Relaxed surfaces of AgSb2S3Cl (P21/m)

Miller indices refer to the conventional cell with roughly a = 7.8 Å, b = 4.0 Å, c = 10.8 Å, beta = 100.9°. A slab's termination, or an adsorbate's site, needn't be the most stable one. Unless it was free, the lattice is the bulk crystal's, which may come from another functional.

A (001) slab (2 Ag, 2 Cl, 6 S and 4 Sb atoms), relaxed in r2SCAN with the first 7 atoms held:
14
Lattice="3.9165 0 0 0 7.7989 0 0 0 22.7654" pbc="T T F"
S 0.979 6.043 9.754
Ag 2.937 0.264 9.873
Sb 2.937 4.081 10.359
S 0.979 2.19 10.47
S 2.937 0.029 12.663
Cl 0.979 4.995 13.075
Sb 0.979 1.583 13.509
S 2.937 7.675 7.213
Sb 0.979 5.851 7.316
Ag 0.979 1.74 7.877
S 2.937 3.756 7.891
Sb 2.937 6.273 14.627
Cl 2.937 2.75 15.088
S 0.979 7.779 15.526

A (210) slab (8 Ag, 8 Cl, 24 S and 16 Sb atoms), relaxed in r2SCAN with the first 28 atoms held:
56
Lattice="10.746 0 0 1.4528 10.9576 0 0 0 23.6402" pbc="T T F"
S 2.884 5.889 9.939
Sb 4.449 0.215 10.139
Ag 5.668 5.687 10.145
Sb 2.342 8.467 10.104
S 5.441 8.488 10.083
S 5.409 2.884 10.21
Cl 11.701 10.919 10.397
Cl 1.951 2.597 10.504
S 8.242 10.632 10.691
Sb 7.75 2.344 10.763
S 8.211 5.028 10.819
Sb 11.309 5.049 10.797
Ag 7.983 7.829 10.756
S 10.767 7.627 10.963
S 2.884 8.689 12.677
Sb 0.889 0.309 12.843
S 3.988 0.33 12.821
Sb 4.449 3.014 12.877
S 5.409 5.684 12.949
Ag 5.668 8.487 12.884
Cl 10.248 2.762 13.136
Cl 1.951 5.396 13.243
S 6.79 2.474 13.43
Sb 7.75 5.143 13.501
Sb 11.309 7.849 13.536
Ag 7.983 10.628 13.495
S 8.211 7.828 13.557
S 10.767 10.427 13.701
S 3.083 3.139 7.192
Sb 2.723 5.584 7.392
S 5.283 5.782 7.408
Sb 5.902 8.507 7.541
S 5.387 0.068 7.552
Ag 6.336 3.63 7.691
Cl 1.186 8.271 7.737
S 8.194 7.872 7.801
Cl 3.602 10.861 7.941
Sb 1.035 2.253 8.142
S 8.206 2.154 8.16
Ag 8.458 5.442 8.178
Sb 9.133 10.565 8.246
S 10.878 4.762 8.308
S 1.321 0.596 15.332
Sb 4.518 5.75 15.394
Sb 0.418 3.105 15.498
S 3.993 3.205 15.48
Ag 5.194 10.874 15.462
Cl 10.05 5.455 15.699
S 5.458 8.444 15.839
Ag 5.863 1.729 15.95
Cl 1.72 8.044 15.903
S 6.812 5.29 16.088
Sb 7.749 7.808 16.099
S 8.369 10.534 16.232
Sb 10.929 10.731 16.248
S 9.115 2.219 16.448

A (10-3) slab (6 Ag, 6 Cl, 18 S and 12 Sb atoms), relaxed in r2SCAN with the first 18 atoms held:
42
Lattice="3.9165 0 0 0 23.8582 0 0 0 26.3867" pbc="T T F"
Cl 2.937 6.897 11.279
S 2.937 23.232 11.288
Ag 2.937 18.504 11.438
S 0.979 16.513 11.755
Sb 0.979 8.719 12.213
S 2.937 10.487 12.284
Sb 2.937 14.866 12.691
Sb 0.979 21.739 12.699
S 0.979 2.261 13.106
Sb 2.937 4.029 13.178
S 2.937 20.093 13.636
Ag 0.979 18.102 13.952
Cl 0.979 5.851 14.112
S 0.979 13.374 14.102
S 2.937 16.238 14.739
Cl 2.937 23.761 14.73
Ag 2.937 11.51 14.889
S 0.979 9.52 15.206
S 0.979 3.1 7.085
Ag 2.937 1.455 7.652
S 0.979 23.565 8.311
Sb 0.979 4.421 8.994
Sb 2.937 21.939 9.202
S 0.979 9.232 9.698
Sb 2.937 10.998 9.82
S 2.937 3.17 10.228
Cl 0.979 12.822 10.514
Ag 0.979 1.1 10.568
S 0.979 20.365 10.625
Sb 0.979 1.714 15.563
S 2.937 3.474 15.698
Sb 0.979 14.686 16.175
Sb 2.937 8.305 16.49
S 0.979 19.072 16.633
Sb 2.937 20.926 16.807
S 2.937 13.023 17.054
Cl 0.979 22.689 17.643
Ag 0.979 11.334 17.752
S 2.937 9.674 18.355
Cl 2.937 16.705 18.397
Sb 0.979 18.542 19.065
S 2.937 20.326 19.261

A (10-1) slab (4 Ag, 4 Cl, 12 S and 8 Sb atoms), relaxed in r2SCAN with the first 10 atoms held:
28
Lattice="3.9165 0 0 0 12.0447 0 0 0 27.5621" pbc="T T F"
Sb 0.979 6.964 11.815
Sb 0.979 11.813 12.042
Cl 2.937 9.785 12.321
Ag 2.937 3.59 12.636
S 2.937 6.151 13.526
S 0.979 2.14 14.036
Ag 0.979 4.701 14.927
Cl 0.979 10.551 15.241
Sb 2.937 8.523 15.52
Sb 2.937 1.327 15.747
S 0.979 6.365 7.299
Cl 0.979 2.266 8.224
Ag 0.979 8.587 8.478
Sb 2.937 0.372 8.645
Sb 2.937 5.331 8.689
S 0.979 10.851 9.488
S 2.937 7.445 9.96
S 0.979 4.693 10.933
S 2.937 1.273 10.996
S 2.937 3.598 16.629
S 0.979 7.018 16.567
S 0.979 0.846 17.602
S 2.937 9.485 18.074
Sb 0.979 2.96 18.873
Sb 0.979 7.919 18.917
Ag 2.937 11.748 19.084
Cl 2.937 6.025 19.338
S 2.937 1.926 20.264
